Relaxed structures: Pnma SrCaSi(001) on Cmc21 Rb2Se3(110)

4 cells of SrCaSi(001) on 3 of Rb2Se3(110), with [100] along [001]; the film is strained by +1.9% and −2.3% in the plane and +0.2% along its normal. The learned potential PET-MAD placed the film on the substrate, for up to three pairs of terminations. DFT then relaxed up to 6 Å on each side of the interface, with the rest of the substrate held and the rest of the film rigid, and the same atoms of each slab alone.

The interface (40 Ca, 48 Rb, 72 Se, 40 Si and 40 Sr atoms), relaxed in r2SCAN+rVV10:
240
Lattice="0 7.8804 0 -20.0118 0 0 0 0 60.48" pbc="T T F"
Se -17.974 0.954 6.536
Se -11.303 0.954 6.536
Se -4.633 0.954 6.536
Rb -14.651 0.151 6.692
Rb -7.981 0.151 6.692
Rb -1.31 0.151 6.692
Se -19.2 2.461 7.888
Se -12.53 2.461 7.888
Se -5.859 2.461 7.888
Rb -18.259 6.047 8.64
Rb -11.589 6.047 8.64
Rb -4.918 6.047 8.64
Se -14.884 5.167 8.71
Se -8.213 5.167 8.71
Se -1.543 5.167 8.71
Se -19.858 1.2 9.799
Se -13.187 1.2 9.799
Se -6.516 1.2 9.799
Rb -16.474 2.198 9.819
Rb -9.803 2.198 9.819
Rb -3.133 2.198 9.819
Se -15.481 6.537 10.577
Se -8.811 6.537 10.577
Se -2.14 6.537 10.577
Se -17.022 5.165 11.799
Se -10.351 5.165 11.799
Se -3.68 5.165 11.799
Rb -13.657 3.94 11.921
Rb -6.987 3.94 11.921
Rb -0.316 3.94 11.921
Rb -18.962 0 12.907
Rb -12.291 0 12.907
Rb -5.621 0 12.907
Se -15.598 1.224 13.029
Se -8.927 1.224 13.029
Se -2.256 1.224 13.029
Se -17.121 2.616 14.236
Se -10.45 2.616 14.236
Se -3.78 2.616 14.236
Rb -16.12 6.161 14.959
Rb -9.449 6.161 14.959
Rb -2.779 6.161 14.959
Se -19.402 5.165 15.098
Se -12.732 5.165 15.098
Se -6.061 5.165 15.098
Se -17.786 1.224 16.062
Se -11.116 1.224 16.062
Se -4.445 1.224 16.062
Rb -14.398 2.221 16.201
Rb -7.728 2.221 16.201
Rb -1.057 2.221 16.201
Se -13.397 6.556 16.923
Se -6.726 6.556 16.923
Se -0.056 6.556 16.923
Se -14.92 5.165 18.13
Se -8.25 5.165 18.13
Se -1.579 5.165 18.13
Rb -18.227 3.94 18.252
Rb -11.556 3.94 18.252
Rb -4.886 3.94 18.252
Rb -16.861 0 19.238
Rb -10.19 0 19.238
Rb -3.519 0 19.238
Se -13.496 1.224 19.36
Se -6.826 1.224 19.36
Se -0.155 1.224 19.36
Se -15.02 2.616 20.567
Se -8.349 2.616 20.567
Se -1.679 2.616 20.567
Rb -14.018 6.161 21.29
Rb -7.348 6.161 21.29
Rb -0.677 6.161 21.29
Se -17.301 5.165 21.428
Se -10.63 5.165 21.428
Se -3.96 5.165 21.428
Se -15.685 1.224 22.393
Se -9.015 1.224 22.393
Se -2.344 1.224 22.393
Rb -18.968 2.221 22.532
Rb -12.297 2.221 22.532
Rb -5.626 2.221 22.532
Se -17.966 6.556 23.254
Se -11.296 6.556 23.254
Se -4.625 6.556 23.254
Se -19.49 5.165 24.461
Se -12.819 5.165 24.461
Se -6.149 5.165 24.461
Rb -16.125 3.94 24.583
Rb -9.455 3.94 24.583
Rb -2.784 3.94 24.583
Rb -14.759 0 25.569
Rb -8.089 0 25.569
Rb -1.418 0 25.569
Se -18.066 1.224 25.691
Se -11.395 1.224 25.691
Se -4.724 1.224 25.691
Se -12.849 2.836 26.694
Se -19.564 2.591 26.963
Se -6.19 2.453 27.102
Rb -12.03 6.149 27.454
Se -15.163 4.962 27.568
Rb -18.579 6.146 27.657
Rb -5.277 5.981 27.795
Se -8.841 5.332 27.907
Se -1.917 5.436 28.465
Se -0.278 1.078 28.704
Rb -10.275 1.613 28.668
Se -6.623 0.969 28.95
Se -13.86 0.677 28.983
Rb -16.938 2.182 28.967
Rb -3.357 2.41 28.959
Se -15.462 6.7 29.183
Se -9.915 6.164 29.909
Rb -13.839 3.688 30.381
Rb -7.949 3.543 30.473
Se -2.004 6.823 30.557
Rb -0.074 3.726 30.694
Se -17.489 5.666 30.972
Se -5.331 5.216 31.176
Sr -4.775 0.234 31.642
Se -10.832 2.646 31.853
Sr -19.449 7.692 32.011
Sr -14.833 7.592 32.093
Sr -9.335 7.725 32.372
Ca -2.959 4.769 32.704
Si -2.089 1.68 33.11
Si -12.143 1.371 33.348
Si -17.055 1.679 33.306
Ca -11.828 4.857 33.398
Si -7.013 1.657 33.503
Ca -17.03 4.637 33.451
Ca -6.78 4.695 33.493
Ca -19.63 2.455 34.634
Ca -9.575 2.467 34.688
Ca -4.46 2.253 34.784
Ca -14.551 2.425 34.759
Si -14.422 5.495 34.966
Si -19.479 5.45 35.142
Si -9.459 5.494 35.086
Si -4.489 5.305 35.313
Sr -1.976 7.502 35.559
Sr -11.982 7.624 35.839
Sr -7.033 7.628 35.849
Sr -17.052 7.678 35.756
Sr -1.99 3.772 36.92
Sr -17.081 3.724 36.995
Sr -12.021 3.748 37.015
Sr -7.035 3.709 36.976
Si -19.519 1.558 37.751
Si -14.516 1.558 37.751
Si -9.513 1.558 37.751
Si -4.51 1.558 37.751
Ca -19.519 6.405 38.005
Ca -14.516 6.405 38.005
Ca -9.513 6.405 38.005
Ca -4.51 6.405 38.005
Ca -17.017 0.883 39.382
Ca -12.014 0.883 39.382
Ca -7.011 0.883 39.382
Ca -2.009 0.883 39.382
Si -17.017 5.731 39.636
Si -12.014 5.731 39.636
Si -7.011 5.731 39.636
Si -2.008 5.731 39.636
Sr -19.519 3.488 40.342
Sr -14.516 3.488 40.342
Sr -9.513 3.488 40.342
Sr -4.51 3.488 40.342
Sr -19.519 7.429 41.606
Sr -14.516 7.429 41.606
Sr -9.513 7.429 41.606
Sr -4.51 7.429 41.606
Si -17.017 1.791 42.312
Si -12.014 1.791 42.312
Si -7.011 1.791 42.312
Si -2.009 1.791 42.312
Ca -17.017 4.823 42.566
Ca -12.014 4.823 42.566
Ca -7.012 4.823 42.566
Ca -2.009 4.823 42.566
Ca -19.519 2.466 43.943
Ca -14.516 2.466 43.943
Ca -9.513 2.466 43.943
Ca -4.51 2.466 43.943
Si -19.519 5.498 44.197
Si -14.516 5.498 44.197
Si -9.513 5.498 44.197
Si -4.51 5.498 44.197
Sr -17.017 7.741 44.903
Sr -12.014 7.741 44.903
Sr -7.011 7.741 44.903
Sr -2.008 7.741 44.903
Sr -17.017 3.8 46.167
Sr -12.014 3.8 46.167
Sr -7.011 3.8 46.167
Sr -2.008 3.8 46.167
Si -19.519 1.558 46.873
Si -14.516 1.558 46.873
Si -9.513 1.558 46.873
Si -4.51 1.558 46.873
Ca -19.519 6.405 47.127
Ca -14.516 6.405 47.127
Ca -9.513 6.405 47.127
Ca -4.51 6.405 47.127
Ca -17.017 0.883 48.504
Ca -12.014 0.883 48.504
Ca -7.011 0.883 48.504
Ca -2.009 0.883 48.504
Si -17.017 5.731 48.758
Si -12.014 5.731 48.758
Si -7.011 5.731 48.758
Si -2.008 5.731 48.758
Sr -19.516 3.542 49.466
Sr -14.513 3.542 49.466
Sr -9.51 3.542 49.466
Sr -4.507 3.542 49.466
Sr -19.521 7.498 50.716
Sr -14.518 7.498 50.716
Sr -9.515 7.498 50.716
Sr -4.512 7.498 50.716
Si -17.024 1.744 51.528
Si -12.021 1.744 51.528
Si -7.018 1.744 51.528
Si -2.015 1.744 51.528
Ca -17.018 4.763 51.681
Ca -12.015 4.763 51.681
Ca -7.012 4.763 51.681
Ca -2.009 4.763 51.681
Ca -19.526 2.663 53.116
Ca -14.523 2.663 53.116
Ca -9.52 2.663 53.116
Ca -4.517 2.663 53.116
Si -19.52 5.598 53.138
Si -14.517 5.598 53.138
Si -9.514 5.598 53.138
Si -4.511 5.598 53.138
Sr -17.017 7.325 53.955
Sr -12.014 7.325 53.955
Sr -7.011 7.325 53.955
Sr -2.008 7.325 53.955

The strained slab of Pnma SrCaSi(001) alone (40 Ca, 40 Si and 40 Sr atoms), relaxed in r2SCAN+rVV10:
120
Lattice="0 7.8804 0 -20.0118 0 0 0 0 34.56" pbc="T T F"
Sr -19.468 7.834 6.576
Sr -14.466 7.84 6.573
Sr -9.463 7.832 6.577
Sr -4.46 7.839 6.574
Si -16.967 1.671 7.409
Si -11.966 1.671 7.408
Si -6.963 1.668 7.406
Si -1.958 1.67 7.407
Ca -16.967 4.595 7.41
Ca -11.97 4.595 7.412
Ca -6.958 4.593 7.409
Ca -1.964 4.594 7.413
Ca -19.465 2.493 8.869
Ca -14.463 2.488 8.874
Ca -9.459 2.492 8.868
Ca -4.457 2.486 8.874
Si -19.469 5.513 9.007
Si -14.467 5.513 9.008
Si -9.461 5.513 9.007
Si -4.46 5.514 9.007
Sr -16.964 7.628 9.809
Sr -11.958 7.628 9.81
Sr -6.961 7.627 9.806
Sr -1.952 7.629 9.809
Sr -16.963 3.714 11.075
Sr -11.959 3.712 11.075
Sr -6.958 3.716 11.075
Sr -1.952 3.713 11.074
Si -19.467 1.526 11.783
Si -14.464 1.526 11.783
Si -9.461 1.526 11.783
Si -4.458 1.526 11.783
Ca -19.467 6.374 12.037
Ca -14.464 6.374 12.037
Ca -9.461 6.374 12.037
Ca -4.458 6.374 12.037
Ca -16.965 0.851 13.414
Ca -11.963 0.851 13.414
Ca -6.96 0.851 13.414
Ca -1.957 0.851 13.414
Si -16.965 5.699 13.668
Si -11.962 5.699 13.668
Si -6.96 5.699 13.668
Si -1.956 5.699 13.668
Sr -19.467 3.457 14.374
Sr -14.464 3.457 14.374
Sr -9.461 3.457 14.374
Sr -4.458 3.457 14.374
Sr -19.467 7.397 15.638
Sr -14.464 7.397 15.638
Sr -9.461 7.397 15.638
Sr -4.458 7.397 15.638
Si -16.965 1.759 16.344
Si -11.963 1.759 16.344
Si -6.96 1.759 16.344
Si -1.957 1.759 16.344
Ca -16.966 4.791 16.598
Ca -11.963 4.791 16.598
Ca -6.96 4.791 16.598
Ca -1.957 4.791 16.598
Ca -19.467 2.434 17.975
Ca -14.464 2.434 17.975
Ca -9.461 2.434 17.975
Ca -4.458 2.434 17.975
Si -19.467 5.466 18.229
Si -14.464 5.466 18.229
Si -9.461 5.466 18.229
Si -4.458 5.466 18.229
Sr -16.965 7.709 18.935
Sr -11.962 7.709 18.935
Sr -6.96 7.709 18.935
Sr -1.956 7.709 18.935
Sr -16.965 3.768 20.199
Sr -11.963 3.768 20.199
Sr -6.96 3.768 20.199
Sr -1.957 3.768 20.199
Si -19.467 1.526 20.905
Si -14.464 1.526 20.905
Si -9.461 1.526 20.905
Si -4.458 1.526 20.905
Ca -19.467 6.374 21.159
Ca -14.464 6.374 21.159
Ca -9.461 6.374 21.159
Ca -4.458 6.374 21.159
Ca -16.965 0.851 22.536
Ca -11.963 0.851 22.536
Ca -6.96 0.851 22.536
Ca -1.957 0.851 22.536
Si -16.965 5.699 22.79
Si -11.962 5.699 22.79
Si -6.96 5.699 22.79
Si -1.956 5.699 22.79
Sr -19.464 3.51 23.498
Sr -14.461 3.51 23.498
Sr -9.459 3.51 23.498
Sr -4.456 3.51 23.498
Sr -19.469 7.466 24.748
Sr -14.466 7.466 24.748
Sr -9.463 7.466 24.748
Sr -4.46 7.466 24.748
Si -16.972 1.712 25.56
Si -11.969 1.712 25.56
Si -6.966 1.712 25.56
Si -1.963 1.712 25.56
Ca -16.966 4.731 25.713
Ca -11.963 4.731 25.713
Ca -6.96 4.731 25.713
Ca -1.957 4.731 25.713
Ca -19.474 2.631 27.148
Ca -14.471 2.631 27.148
Ca -9.468 2.631 27.148
Ca -4.465 2.631 27.148
Si -19.468 5.566 27.171
Si -14.465 5.566 27.171
Si -9.462 5.566 27.171
Si -4.459 5.566 27.171
Sr -16.965 7.293 27.987
Sr -11.962 7.293 27.987
Sr -6.959 7.293 27.987
Sr -1.956 7.293 27.987
